Relaxed point defects in CoAs2O4 (P42/mbc)

Each is one defect in a periodic cell, named by the atoms that it adds and removes. Nearby atoms may have rearranged, and its site needn't be the most stable one. Unless it was free, the lattice is the bulk crystal's, which may come from another functional.

One interstitial O atom (As16Co8O33), relaxed in r2SCAN+U with the lattice free:
57
Lattice="8.3945 -0.0142 5.6496 -0.0142 8.4044 5.6496 -8.3945 0.0142 5.6496" pbc="T T T"
O 2.992 0.871 2.795
As -1.487 1.635 2.795
Co -4.215 0.028 4.202
O -2.7 1.594 4.204
O 1.5 2.625 4.216
Co -0.008 4.198 4.227
O -5.111 1.167 5.636
O 3.283 1.152 5.604
As -6.822 1.449 5.612
As 1.573 1.435 5.628
As -2.673 2.795 5.641
O -0.953 3.064 5.625
O 0.922 5.356 5.617
As 2.644 5.626 5.587
Co 4.18 0.014 7.038
O -2.681 1.57 7.036
O 5.694 1.58 7.036
O -6.894 2.64 7.024
O 1.572 2.667 7.023
Co 0.034 4.17 7.012
O -1.523 5.758 7.047
O 2.694 6.806 7.037
O 3.039 0.925 8.445
As -1.463 1.587 8.445
As -5.667 2.613 8.445
As 2.77 2.645 8.445
O -1.091 3.271 8.445
O 7.2 3.329 8.445
O -3.78 4.777 8.445
O -7.245 5.12 8.445
O 1.187 5.069 8.445
As 5.608 5.751 8.445
As -2.609 5.891 8.445
As 1.482 6.777 8.445
O -3.027 7.539 8.445
O -1.523 5.758 9.843
Co 4.168 8.395 9.836
O -2.681 1.57 9.853
O 1.572 2.667 9.867
Co 0.034 4.17 9.878
O 6.82 5.734 9.865
O 2.694 6.806 9.853
O -5.761 6.898 9.874
As -2.673 2.795 11.249
As 6.805 6.971 11.228
O -0.953 3.064 11.265
O 0.922 5.356 11.273
As 2.644 5.626 11.303
As -1.589 6.985 11.312
O -3.284 7.272 11.262
O 5.11 7.258 11.277
Co -0.008 4.198 12.663
O -1.574 5.749 12.675
O 2.633 6.884 12.666
Co -4.227 8.409 12.704
As 1.442 6.813 14.094
O -3.055 7.48 14.094
